Relaxed structures: Pm-3m RuAl(110) on P-4m2 InGaAs2(100) [zincblende (110)]

2 cells of RuAl(110) on 1 of InGaAs2(100), with [1-10] along [010]; the film is strained by −0.5% and −2.0% in the plane and +1.0% along its normal. The learned potential PET-MAD placed the film on the substrate, for up to three pairs of terminations. DFT then relaxed up to 6 Å on each side of the interface, with the rest of the substrate held and the rest of the film rigid, and the same atoms of each slab alone.

The interface (12 Al, 12 As, 6 Ga, 6 In and 12 Ru atoms), relaxed in r2SCAN+rVV10:
48
Lattice="4.1287 0 0 0 5.929 0 0 0 50.4" pbc="T T F"
As 2.058 4.101 7.418
In 4.123 5.509 8.057
Ga 2.066 2.978 9.618
As 0 1.605 9.665
As 2.065 4.307 11.734
In 0.001 5.923 11.757
As 0 1.602 13.806
Ga 2.064 2.965 13.806
In 0 0 15.871
As 2.064 4.327 15.871
As 0 1.602 17.935
Ga 2.064 2.965 17.935
In 0 0 19.999
As 2.064 4.327 19.999
As 0 1.602 22.064
Ga 2.064 2.965 22.064
In 0 0 24.128
As 2.064 4.327 24.128
As 0 1.565 26.228
Ga 2.064 2.918 26.151
As 2.064 4.327 28.177
In 0 5.912 28.335
As 4.127 1.584 30.421
Ga 2.059 3.372 30.388
Ru 2.064 1.687 32.214
Ru 2.063 4.747 32.405
Al 4.128 0.214 32.513
Al 4.128 3.304 32.519
Al 2.064 0.302 34.547
Ru 4.128 1.764 34.489
Al 2.064 3.223 34.465
Ru 4.128 4.724 34.575
Al 4.128 0.284 36.649
Ru 2.064 1.767 36.63
Al 4.128 3.232 36.644
Ru 2.064 4.715 36.633
Al 2.063 0.275 38.75
Al 2.063 3.239 38.75
Ru 4.128 1.757 38.764
Ru 4.128 4.722 38.764
Al 0 0.275 40.884
Ru 2.063 1.757 40.853
Al 0 3.239 40.884
Ru 2.063 4.721 40.853
Al 2.063 0.276 42.942
Al 2.063 3.241 42.942
Ru 4.127 1.758 42.981
Ru 4.127 4.723 42.981

The strained slab of Pm-3m RuAl(110) alone (12 Al and 12 Ru atoms), relaxed in r2SCAN+rVV10:
24
Lattice="4.1287 0 0 0 5.929 0 0 0 24" pbc="T T F"
Al 0.001 0.24 6.737
Ru 2.065 1.722 6.717
Al 0.001 3.205 6.737
Ru 2.065 4.687 6.717
Al 2.065 0.24 8.824
Ru 0 1.722 8.839
Al 2.065 3.205 8.824
Ru 0 4.687 8.839
Al 0 0.24 10.944
Ru 2.064 1.722 10.936
Al 0 3.205 10.944
Ru 2.064 4.687 10.936
Al 2.062 0.24 13.051
Ru 4.128 1.722 13.065
Al 2.062 3.204 13.051
Ru 4.128 4.687 13.065
Al 4.128 0.239 15.184
Ru 2.063 1.722 15.154
Al 4.128 3.204 15.184
Ru 2.063 4.686 15.154
Al 2.063 0.241 17.243
Al 2.063 3.206 17.243
Ru 4.127 1.724 17.282
Ru 4.127 4.688 17.282
